Relaxed structures: Pbcn Mo2C(101) on R-3m KHoS2(0001)

2 cells of Mo2C(101) on 6 of KHoS2(0001), with [10-1] along [1-100]; the film is strained by −0.8% and −1.4% in the plane and +1.1% along its normal. The learned potential PET-MAD placed the film on the substrate, for up to three pairs of terminations. DFT then relaxed up to 6 Å on each side of the interface, with the rest of the substrate held and the rest of the film rigid, and the same atoms of each slab alone.

The interface (28 C, 18 Ho, 18 K, 56 Mo and 36 S atoms), relaxed in r2SCAN+rVV10:
156
Lattice="-5.9993 -3.4637 0 5.9993 -10.3911 0 0 0 48" pbc="T T F"
K 1.975 -10.406 6.749
K -0.024 -6.943 6.749
K -2.024 -3.479 6.749
S 0.002 -11.543 8.634
S -1.997 -8.079 8.634
S 1.994 -8.084 8.599
S -3.997 -4.615 8.634
S -0.006 -4.621 8.599
S -2.006 -1.157 8.599
Ho -0.021 -9.248 10.13
Ho 4.013 -9.231 10.088
Ho -2.02 -5.784 10.13
Ho 2.013 -5.767 10.088
Ho -4.02 -2.32 10.13
Ho 0.013 -2.304 10.088
S 2.014 -10.381 11.609
S 0.014 -6.918 11.609
S 3.984 -6.935 11.61
S -1.986 -3.454 11.609
S 1.985 -3.471 11.61
S -0.015 -0.007 11.61
K 0 -11.546 13.744
K -2 -8.082 13.744
K 2 -8.082 13.744
K -4 -4.618 13.744
K 0 -4.618 13.744
K -2 -1.155 13.744
S 0 -9.237 15.905
S 4 -9.237 15.905
S -2 -5.773 15.905
S 2 -5.773 15.905
S -4 -2.309 15.905
S 0 -2.309 15.905
Ho 2 -10.391 17.38
Ho 0 -6.927 17.38
Ho 4 -6.927 17.38
Ho -2 -3.464 17.38
Ho 2 -3.464 17.38
Ho 0 0 17.38
S 0 -11.546 18.855
S -2 -8.082 18.855
S 2 -8.082 18.855
S -4 -4.618 18.855
S 0 -4.618 18.855
S -2 -1.155 18.855
K 0 -9.237 21.016
K 4 -9.237 21.016
K -2 -5.773 21.016
K 2 -5.773 21.016
K -4 -2.309 21.016
K 0 -2.309 21.016
S 5.99 -10.39 23.143
S 2.004 -10.362 23.188
S 0.017 -6.931 23.213
S 3.972 -6.924 23.185
S -1.979 -3.468 23.175
S 2.003 -3.491 23.168
Ho -0.03 -11.545 24.634
Ho -4.014 -4.645 24.622
Ho -1.98 -1.144 24.629
Ho -2.013 -8.093 24.685
Ho 2.013 -8.07 24.706
Ho 0.022 -4.614 24.679
S 1.961 -12.71 25.995
S -0.01 -9.256 26.094
S -2.01 -5.785 26.076
S 0.024 -2.288 26.139
S 4.032 -9.245 26.189
S 2.014 -5.746 26.248
K -2.12 -3.428 27.813
K 1.962 -10.519 27.925
K -0.056 -6.992 28.017
C -1.767 -9.377 30.019
C -4.749 -4.182 30.022
Mo 5.37 -10.27 30.171
Mo 2.37 -5.071 30.151
C 1.873 -8.886 30.268
Mo 3.628 -7.905 30.263
C -1.07 -3.749 30.334
Mo 0.646 -2.701 30.281
Mo 0.144 -9.803 30.736
Mo -2.846 -4.626 30.765
Mo 1.655 -12.669 30.891
Mo -1.367 -7.478 30.926
Mo 2.765 -10.069 31.807
Mo 1.235 -7.484 31.8
Mo -0.233 -4.898 31.845
Mo -1.773 -2.286 31.792
C 4.769 -10.677 32.038
C 1.776 -5.483 32.025
C 1.001 -11.101 32.117
C -2.004 -5.912 32.151
Mo -2.226 -9.541 32.336
Mo -5.222 -4.333 32.339
Mo -0.818 -12.09 32.37
Mo -3.826 -6.899 32.383
Mo 1.881 -12.328 33.592
Mo 0.402 -9.744 33.59
Mo -1.112 -7.143 33.601
Mo -2.607 -4.543 33.6
C 0.876 -7.7 33.847
C -2.128 -2.498 33.842
C -1.385 -10.753 33.886
C -4.392 -5.556 33.888
Mo 4.405 -10.886 34.136
Mo 1.412 -5.693 34.146
Mo 2.845 -8.354 34.16
Mo -0.158 -3.157 34.166
Mo -2.042 -9.386 35.34
Mo -5.042 -4.19 35.34
Mo -0.502 -11.949 35.365
Mo -3.502 -6.753 35.365
C 1.49 -12.588 35.637
C 3.728 -9.525 35.64
C -1.509 -7.392 35.637
C 0.728 -4.329 35.64
Mo 1.944 -10.55 35.903
Mo 0.488 -7.93 35.929
Mo -1.056 -5.355 35.903
Mo -2.511 -2.735 35.929
Mo 4.589 -10.786 37.101
Mo 3.155 -8.174 37.123
Mo 1.589 -5.591 37.101
Mo 0.155 -2.978 37.123
C -2.42 -9.606 37.42
C 1.354 -9.178 37.376
C -5.42 -4.41 37.42
C -1.646 -3.983 37.376
Mo 1.092 -12.803 37.681
Mo -0.419 -10.21 37.653
Mo -1.908 -7.608 37.681
Mo -3.419 -5.014 37.653
Mo 2.221 -10.342 38.907
Mo 0.692 -7.844 38.89
Mo -0.778 -5.146 38.907
Mo -2.308 -2.648 38.89
C 0.456 -11.399 39.154
C 4.221 -11.002 39.156
C -2.544 -6.203 39.154
C 1.221 -5.806 39.156
Mo 4.685 -8.957 39.383
Mo 1.686 -3.762 39.383
Mo 3.226 -6.327 39.493
Mo 0.227 -1.131 39.493
Mo 1.482 -12.716 40.415
Mo -1.517 -7.52 40.415
Mo -0.272 -10.007 40.538
Mo -3.272 -4.811 40.538
C 4.068 -7.667 40.946
C 1.068 -2.471 40.946
Mo 2.362 -8.712 40.993
Mo -0.637 -3.517 40.993
Mo 3.694 -11.301 41.052
Mo 0.694 -6.106 41.052
C 0.355 -8.12 41.209
C -2.644 -2.925 41.209

The strained slab of Pbcn Mo2C(101) alone (28 C and 56 Mo atoms), relaxed in r2SCAN+rVV10:
84
Lattice="-5.9993 -3.4637 0 5.9993 -10.3911 0 0 0 25.6" pbc="T T F"
C -1.77 -9.389 7.169
C -4.77 -4.193 7.169
Mo 5.35 -10.304 7.392
Mo 2.35 -5.109 7.392
C 1.922 -8.916 7.453
Mo 3.65 -7.907 7.5
C -1.077 -3.721 7.453
Mo 0.65 -2.712 7.5
Mo 0.168 -9.793 7.873
Mo -2.831 -4.597 7.873
Mo 1.664 -12.67 8.034
Mo -1.336 -7.474 8.034
Mo 2.771 -10.078 9.007
Mo 1.229 -7.474 8.959
Mo -0.229 -4.882 9.007
Mo -1.77 -2.278 8.959
C 1.003 -11.105 9.26
C 4.786 -10.682 9.264
C -1.997 -5.91 9.26
C 1.786 -5.486 9.264
Mo -2.189 -9.514 9.502
Mo -5.189 -4.318 9.502
Mo -0.801 -12.09 9.551
Mo -3.801 -6.894 9.551
Mo 1.893 -12.328 10.753
Mo 0.416 -9.745 10.75
Mo -1.106 -7.132 10.753
Mo -2.584 -4.55 10.75
C 0.883 -7.703 11.005
C -2.117 -2.508 11.005
C -1.379 -10.75 11.053
C -4.379 -5.554 11.053
Mo 4.419 -10.9 11.328
Mo 2.853 -8.354 11.341
Mo 1.419 -5.705 11.328
Mo -0.147 -3.158 11.342
Mo -0.488 -11.948 12.533
Mo -2.028 -9.385 12.507
Mo -3.488 -6.753 12.533
Mo -5.028 -4.189 12.507
C 1.504 -12.587 12.804
C 3.742 -9.524 12.807
C -1.495 -7.391 12.804
C 0.742 -4.328 12.807
Mo 1.958 -10.549 13.07
Mo 0.502 -7.929 13.096
Mo -1.042 -5.354 13.07
Mo -2.497 -2.734 13.096
Mo 4.603 -10.785 14.269
Mo 3.169 -8.173 14.29
Mo 1.603 -5.59 14.269
Mo 0.169 -2.977 14.29
C 1.368 -9.177 14.543
C -1.632 -3.982 14.543
C -2.406 -9.605 14.587
C -5.406 -4.409 14.587
Mo 1.106 -12.802 14.848
Mo -0.405 -10.209 14.82
Mo -1.894 -7.607 14.848
Mo -3.405 -5.013 14.82
Mo 2.235 -10.341 16.075
Mo 0.706 -7.843 16.057
Mo -0.764 -5.146 16.075
Mo -2.294 -2.647 16.057
C 0.47 -11.398 16.322
C 4.235 -11.001 16.323
C -2.53 -6.202 16.322
C 1.235 -5.805 16.323
Mo 4.699 -8.956 16.551
Mo 1.7 -3.761 16.551
Mo 3.24 -6.326 16.66
Mo 0.241 -1.13 16.66
Mo 1.496 -12.715 17.582
Mo -1.503 -7.519 17.582
Mo -0.258 -10.006 17.706
Mo -3.258 -4.81 17.706
C 4.082 -7.666 18.113
C 1.082 -2.47 18.113
Mo 3.708 -11.3 18.219
Mo 2.376 -8.711 18.161
Mo 0.708 -6.105 18.219
Mo -0.624 -3.515 18.161
C 0.369 -8.119 18.377
C -2.63 -2.924 18.377

The interface (28 C, 18 Ho, 18 K, 56 Mo and 36 S atoms), relaxed in r2SCAN+rVV10:
156
Lattice="-5.9993 -3.4637 0 5.9993 -10.3911 0 0 0 48" pbc="T T F"
K 1.975 -10.406 6.801
K -0.024 -6.943 6.801
K -2.024 -3.479 6.801
S 0.002 -11.543 8.687
S -1.997 -8.079 8.687
S 1.994 -8.084 8.652
S -3.997 -4.615 8.687
S -0.006 -4.621 8.652
S -2.006 -1.157 8.652
Ho 4.013 -9.231 10.14
Ho 2.013 -5.767 10.14
Ho 0.013 -2.304 10.14
Ho -0.021 -9.248 10.182
Ho -2.02 -5.784 10.182
Ho -4.02 -2.32 10.182
S 2.014 -10.381 11.661
S 0.014 -6.918 11.661
S 3.984 -6.935 11.662
S -1.986 -3.454 11.661
S 1.985 -3.471 11.662
S -0.015 -0.007 11.662
K 0 -11.546 13.796
K -2 -8.082 13.796
K 2 -8.082 13.796
K -4 -4.618 13.796
K 0 -4.618 13.796
K -2 -1.155 13.796
S 0 -9.237 15.957
S 4 -9.237 15.957
S -2 -5.773 15.957
S 2 -5.773 15.957
S -4 -2.309 15.957
S 0 -2.309 15.957
Ho 2 -10.391 17.432
Ho 0 -6.927 17.432
Ho 4 -6.927 17.432
Ho -2 -3.464 17.432
Ho 2 -3.464 17.432
Ho 0 0 17.432
S 0 -11.546 18.907
S -2 -8.082 18.907
S 2 -8.082 18.907
S -4 -4.618 18.907
S 0 -4.618 18.907
S -2 -1.155 18.907
K 0 -9.237 21.068
K 4 -9.237 21.068
K -2 -5.773 21.068
K 2 -5.773 21.068
K -4 -2.309 21.068
K 0 -2.309 21.068
S 2.03 -10.368 23.177
S 3.963 -6.898 23.176
S 0.006 -0.037 23.167
S 0.039 -6.871 23.303
S -1.924 -3.456 23.3
S 1.945 -3.498 23.3
Ho -0.011 -11.546 24.627
Ho 3.996 -11.478 24.703
Ho -1.98 -8.131 24.697
Ho 2.05 -8.111 24.721
Ho -4.026 -4.574 24.676
Ho 0.014 -4.619 24.795
S 1.962 -12.654 26.037
S 0.025 -9.29 26.048
S -2.066 -5.808 25.983
S 4.063 -9.202 26.085
S 2.148 -5.854 26.544
S 0.01 -2.113 26.518
K -0.31 -7.035 27.846
K -2.242 -3.661 27.82
K 2.12 -10.35 27.987
Mo -0.07 -1.473 29.092
Mo 2.737 -6.414 29.155
Mo 0.81 -13.227 30.204
C -0.201 -8.345 30.25
Mo -2.219 -7.934 30.283
C 3.51 -7.937 30.286
C -3.194 -3.179 30.269
Mo -0.669 -10.367 30.432
C 0.577 -2.845 30.362
Mo -3.603 -5.241 30.466
Mo 3.468 -11.707 30.931
Mo 1.739 -8.848 30.901
Mo -1.247 -3.699 30.926
Mo 0.44 -6.468 30.961
Mo 4.419 -9.03 31.913
Mo 2.896 -6.545 31.987
Mo 1.422 -3.861 32.006
Mo -0.105 -1.359 31.967
C 0.405 -13.195 32.196
C 2.696 -10.207 32.185
C -2.581 -8.005 32.266
C -0.315 -5.011 32.257
Mo 0.857 -11.163 32.468
Mo -0.569 -8.536 32.538
Mo -2.14 -5.975 32.533
Mo -3.581 -3.338 32.535
Mo 3.535 -11.401 33.706
Mo 2.074 -8.827 33.691
Mo 0.549 -6.216 33.724
Mo -0.943 -3.615 33.715
C 0.281 -9.845 33.993
C 2.532 -6.805 34.034
C -2.74 -4.634 34.005
C -0.48 -1.589 34.024
Mo 0.038 -13.434 34.289
Mo -1.487 -10.913 34.284
Mo -2.952 -8.255 34.328
Mo -4.504 -5.707 34.303
Mo 1.164 -11.026 35.512
Mo -0.376 -8.462 35.486
Mo -1.835 -5.83 35.512
Mo -3.375 -3.267 35.486
C -0.605 -12.065 35.787
C 3.157 -11.664 35.784
C -3.604 -6.87 35.787
C 0.157 -6.469 35.784
Mo 3.61 -9.627 36.05
Mo 0.611 -4.431 36.05
Mo 2.155 -7.007 36.076
Mo -0.844 -1.811 36.076
Mo 0.256 -13.338 37.229
Mo -2.743 -8.142 37.229
Mo -1.168 -10.734 37.285
Mo -4.168 -5.538 37.285
C -0.752 -8.687 37.55
C -3.752 -3.492 37.55
C 3.022 -8.248 37.557
C 0.023 -3.052 37.557
Mo 2.748 -11.873 37.821
Mo 1.25 -9.278 37.794
Mo -0.252 -6.678 37.821
Mo -1.75 -4.082 37.794
Mo 3.914 -9.433 39.071
Mo 2.399 -6.845 39.082
Mo 0.914 -4.237 39.071
Mo -0.601 -1.649 39.082
C 2.127 -10.498 39.29
C -0.873 -5.302 39.29
C -0.113 -13.513 39.39
C -3.112 -8.317 39.39
Mo 0.332 -11.524 39.461
Mo -2.668 -6.328 39.461
Mo -1.131 -8.857 39.583
Mo -4.13 -3.661 39.583
Mo 3.184 -11.847 40.528
Mo 0.184 -6.652 40.528
Mo 1.373 -9.19 40.67
Mo -1.627 -3.994 40.67
C -0.321 -10.268 41.013
C -3.321 -5.073 41.013
Mo 3.915 -7.791 41.072
Mo 0.916 -2.596 41.072
C 2.001 -7.224 41.216
C -0.998 -2.029 41.216

The strained slab of Pbcn Mo2C(101) alone (28 C and 56 Mo atoms), relaxed in r2SCAN+rVV10:
84
Lattice="-5.9993 -3.4637 0 5.9993 -10.3911 0 0 0 25.6" pbc="T T F"
Mo 2.552 -6.342 6.901
Mo -0.447 -1.146 6.901
C -0.155 -8.386 7.598
C -3.155 -3.19 7.598
Mo 0.88 -13.007 7.72
C 3.536 -7.923 7.721
Mo -2.119 -7.812 7.72
C 0.536 -2.727 7.721
Mo -0.612 -10.396 7.841
Mo -3.611 -5.2 7.841
Mo 1.761 -8.865 8.33
Mo -1.239 -3.67 8.33
Mo 3.409 -11.693 8.369
Mo 0.41 -6.497 8.369
Mo 4.442 -9.053 9.321
Mo 1.442 -3.857 9.321
Mo 2.948 -6.52 9.411
Mo -0.051 -1.324 9.411
C 0.45 -13.159 9.701
C 2.71 -10.174 9.661
C -2.55 -7.963 9.701
C -0.289 -4.978 9.661
Mo 0.859 -11.13 9.926
Mo -2.141 -5.934 9.926
Mo -0.531 -8.53 9.974
Mo -3.531 -3.335 9.974
Mo 2.093 -8.796 11.147
Mo -0.907 -3.6 11.147
Mo 3.553 -11.383 11.151
Mo 0.553 -6.187 11.151
C 0.294 -9.81 11.449
C -2.705 -4.614 11.449
C 2.539 -6.766 11.479
C -0.461 -1.57 11.479
Mo 0.066 -13.418 11.749
Mo -1.469 -10.895 11.732
Mo -2.933 -8.222 11.748
Mo -4.469 -5.7 11.732
Mo -0.349 -8.435 12.926
Mo -3.349 -3.239 12.926
Mo 1.191 -10.998 12.952
Mo -1.809 -5.803 12.952
C -0.578 -12.038 13.227
C 3.183 -11.637 13.224
C -3.578 -6.842 13.227
C 0.183 -6.441 13.224
Mo 3.636 -9.6 13.49
Mo 2.181 -6.98 13.516
Mo 0.637 -4.404 13.49
Mo -0.818 -1.784 13.516
Mo 0.282 -13.31 14.669
Mo -1.142 -10.706 14.725
Mo -2.717 -8.115 14.669
Mo -4.142 -5.511 14.725
C -0.726 -8.66 14.99
C 3.049 -8.221 14.997
C -3.726 -3.464 14.99
C 0.049 -3.025 14.997
Mo 1.276 -9.25 15.233
Mo -1.724 -4.055 15.233
Mo 2.774 -11.846 15.261
Mo -0.226 -6.65 15.261
Mo 3.94 -9.405 16.511
Mo 2.425 -6.818 16.522
Mo 0.941 -4.21 16.511
Mo -0.575 -1.622 16.522
C 2.153 -10.471 16.73
C -0.847 -5.275 16.73
C -0.087 -13.485 16.829
C -3.086 -8.29 16.829
Mo 0.358 -11.496 16.901
Mo -2.642 -6.301 16.901
Mo -1.105 -8.829 17.023
Mo -4.104 -3.634 17.023
Mo 3.21 -11.82 17.968
Mo 0.21 -6.624 17.968
Mo 1.399 -9.162 18.11
Mo -1.6 -3.966 18.11
C -0.295 -10.241 18.453
Mo 3.941 -7.764 18.512
C -3.295 -5.045 18.453
Mo 0.942 -2.568 18.512
C 2.028 -7.197 18.656
C -0.972 -2.001 18.656

The interface (28 C, 18 Ho, 18 K, 56 Mo and 36 S atoms), relaxed in r2SCAN+rVV10:
156
Lattice="-5.9993 -3.4637 0 5.9993 -10.3911 0 0 0 50.4" pbc="T T F"
K 1.975 -10.406 7.574
K -0.024 -6.943 7.574
K -2.024 -3.479 7.574
S 1.994 -8.084 9.424
S -0.006 -4.621 9.424
S -2.006 -1.157 9.424
S 0.002 -11.543 9.459
S -1.997 -8.079 9.459
S -3.997 -4.615 9.459
Ho 4.013 -9.231 10.912
Ho 2.013 -5.767 10.912
Ho 0.013 -2.304 10.912
Ho -0.021 -9.248 10.954
Ho -2.02 -5.784 10.954
Ho -4.02 -2.32 10.954
S 2.014 -10.381 12.433
S 0.014 -6.918 12.433
S 3.984 -6.935 12.434
S -1.986 -3.454 12.433
S 1.985 -3.471 12.434
S -0.015 -0.007 12.434
K 0 -11.546 14.568
K -2 -8.082 14.568
K 2 -8.082 14.568
K -4 -4.618 14.568
K 0 -4.618 14.568
K -2 -1.155 14.568
S 0 -9.237 16.729
S 4 -9.237 16.729
S -2 -5.773 16.729
S 2 -5.773 16.729
S -4 -2.309 16.729
S 0 -2.309 16.729
Ho 2 -10.391 18.204
Ho 0 -6.927 18.204
Ho 4 -6.927 18.204
Ho -2 -3.464 18.204
Ho 2 -3.464 18.204
Ho 0 0 18.204
S 0 -11.546 19.68
S -2 -8.082 19.68
S 2 -8.082 19.68
S -4 -4.618 19.68
S 0 -4.618 19.68
S -2 -1.155 19.68
K 0 -9.237 21.84
K 4 -9.237 21.84
K -2 -5.773 21.84
K 2 -5.773 21.84
K -4 -2.309 21.84
K 0 -2.309 21.84
S -1.996 -10.382 23.98
S 1.994 -10.388 23.985
S -3.987 -6.93 23.979
S -0.007 -6.934 23.983
S -5.996 -3.461 23.98
S -2.001 -3.472 23.985
Ho -1.98 -1.143 25.444
Ho -0.032 -11.537 25.474
Ho -2.003 -8.088 25.503
Ho 2.011 -8.067 25.468
Ho -4.011 -4.65 25.47
Ho 0.022 -4.619 25.462
S 1.973 -12.712 26.851
S 0.009 -9.219 26.942
S 4 -9.23 26.94
S -1.981 -5.782 26.939
S 2.011 -5.766 26.902
S 0.007 -2.315 26.933
K -2.104 -3.412 28.727
K 2.002 -10.507 28.763
K 0.158 -6.84 28.935
C -1.963 -9.745 31.097
C -4.932 -4.553 31.103
C 1.751 -9.253 31.303
Mo 3.48 -8.203 31.295
C -1.212 -4.105 31.315
Mo 0.498 -3.017 31.303
Mo -0.008 -10.235 31.699
Mo -2.986 -5.061 31.707
Mo -1.619 -7.884 31.791
Mo -4.592 -2.684 31.773
Mo -2.029 -2.678 32.747
Mo 2.553 -10.492 32.797
Mo 0.97 -7.872 32.761
Mo -0.442 -5.3 32.82
C 0.756 -11.543 33.045
C 4.509 -11.108 32.966
C 1.514 -5.915 32.979
C -2.237 -6.348 33.072
Mo 3.478 -6.488 33.215
Mo 0.476 -1.292 33.208
Mo 4.955 -9.113 33.268
Mo 1.959 -3.922 33.281
Mo 1.636 -12.74 34.515
Mo 0.165 -10.177 34.518
Mo -1.361 -7.551 34.524
Mo -2.84 -4.977 34.525
C 0.632 -8.139 34.787
C 4.362 -7.728 34.756
C -2.37 -2.94 34.777
C 1.357 -2.528 34.758
Mo 4.163 -11.346 35.104
Mo 2.618 -8.797 35.064
Mo 1.169 -6.152 35.114
Mo -0.386 -3.598 35.067
Mo -0.737 -12.365 36.279
Mo -2.267 -9.807 36.253
Mo -3.737 -7.167 36.283
Mo -5.268 -4.608 36.251
C 1.251 -13.003 36.567
C 3.489 -9.94 36.57
C -1.749 -7.808 36.567
C 0.489 -4.745 36.57
Mo 1.704 -10.966 36.833
Mo -1.296 -5.77 36.833
Mo 0.249 -8.346 36.859
Mo -2.751 -3.15 36.859
Mo 4.356 -11.203 38.022
Mo 2.903 -8.585 38.048
Mo 1.356 -6.008 38.022
Mo -0.097 -3.39 38.048
C 1.105 -9.599 38.315
C 3.358 -6.546 38.305
C -1.895 -4.403 38.315
C 0.359 -1.351 38.305
Mo 0.864 -13.217 38.631
Mo -0.658 -10.656 38.616
Mo -2.135 -8.022 38.631
Mo -3.658 -5.46 38.616
Mo 0.438 -8.235 39.798
Mo -2.561 -3.039 39.798
Mo 1.959 -10.739 39.851
Mo -1.041 -5.543 39.851
C 0.216 -11.865 40.127
C 3.952 -11.393 40.059
C -2.784 -6.669 40.127
C 0.952 -6.197 40.059
Mo 2.944 -6.829 40.348
Mo -0.056 -1.634 40.348
Mo 4.383 -9.337 40.415
Mo 1.384 -4.142 40.415
Mo 1.167 -13.179 41.473
Mo -0.448 -10.399 41.454
Mo -1.833 -7.983 41.473
Mo -3.448 -5.203 41.454
Mo 3.62 -11.689 42.033
Mo 2.095 -9.13 41.97
C 0.12 -8.463 42.049
C 3.888 -8.06 42.019
Mo 0.62 -6.493 42.033
Mo -0.905 -3.934 41.97
C -2.879 -3.267 42.049
C 0.888 -2.864 42.019
Mo 3.054 -6.423 42.844
Mo 0.054 -1.228 42.844

The strained slab of Pbcn Mo2C(101) alone (28 C and 56 Mo atoms), relaxed in r2SCAN+rVV10:
84
Lattice="-5.9993 -3.4637 0 5.9993 -10.3911 0 0 0 25.6" pbc="T T F"
C -1.925 -9.747 6.896
C -4.925 -4.552 6.897
C 1.762 -9.291 7.126
C -1.237 -4.096 7.126
Mo 3.464 -8.195 7.151
Mo 0.464 -3 7.15
Mo 0.016 -10.255 7.503
Mo -2.983 -5.059 7.503
Mo -1.578 -7.878 7.595
Mo -4.578 -2.682 7.594
Mo 2.566 -10.498 8.623
Mo 0.977 -7.879 8.573
Mo -0.433 -5.303 8.623
Mo -2.023 -2.683 8.573
C 4.522 -11.114 8.803
C 1.522 -5.918 8.803
C 0.764 -11.546 8.86
C -2.236 -6.351 8.86
Mo 3.491 -6.482 9.014
Mo 0.491 -1.286 9.014
Mo 4.965 -9.116 9.096
Mo 1.965 -3.921 9.096
Mo 1.647 -12.729 10.338
Mo 0.17 -10.176 10.33
Mo -1.353 -7.533 10.338
Mo -2.83 -4.981 10.329
C 0.638 -8.14 10.602
C 4.362 -7.724 10.57
C -2.362 -2.945 10.602
C 1.363 -2.529 10.569
Mo 4.174 -11.349 10.927
Mo 2.621 -8.796 10.888
Mo 1.175 -6.153 10.927
Mo -0.379 -3.6 10.888
Mo -0.731 -12.363 12.092
Mo -2.262 -9.809 12.071
Mo -3.731 -7.168 12.092
Mo -5.262 -4.614 12.071
C 1.258 -13.007 12.383
C 3.496 -9.943 12.386
C -1.742 -7.811 12.383
C 0.496 -4.748 12.386
Mo 1.711 -10.969 12.649
Mo -1.288 -5.773 12.649
Mo 0.256 -8.349 12.675
Mo -2.743 -3.153 12.675
Mo 4.363 -11.206 13.839
Mo 1.363 -6.011 13.839
Mo 2.91 -8.588 13.864
Mo -0.09 -3.393 13.864
C 1.112 -9.602 14.131
C 3.366 -6.55 14.122
C -1.888 -4.407 14.131
C 0.366 -1.354 14.122
Mo 0.871 -13.22 14.447
Mo -0.651 -10.659 14.432
Mo -2.128 -8.025 14.447
Mo -3.651 -5.464 14.432
Mo 0.445 -8.238 15.614
Mo -2.554 -3.043 15.614
Mo 1.966 -10.742 15.667
Mo -1.034 -5.547 15.667
C 0.223 -11.868 15.943
C 3.959 -11.396 15.876
C -2.777 -6.673 15.943
C 0.96 -6.201 15.876
Mo 4.391 -9.34 16.232
Mo 2.951 -6.833 16.164
Mo 1.391 -4.145 16.232
Mo -0.049 -1.637 16.164
Mo -0.441 -10.402 17.271
Mo -1.826 -7.987 17.29
Mo -3.441 -5.206 17.271
Mo -4.825 -2.791 17.29
Mo 3.627 -11.692 17.85
Mo 2.102 -9.133 17.786
C 3.895 -8.063 17.836
Mo 0.628 -6.497 17.85
Mo -0.898 -3.938 17.786
C 0.895 -2.868 17.836
C 0.127 -8.466 17.865
C -2.872 -3.27 17.865
Mo 3.061 -6.426 18.66
Mo 0.061 -1.231 18.66
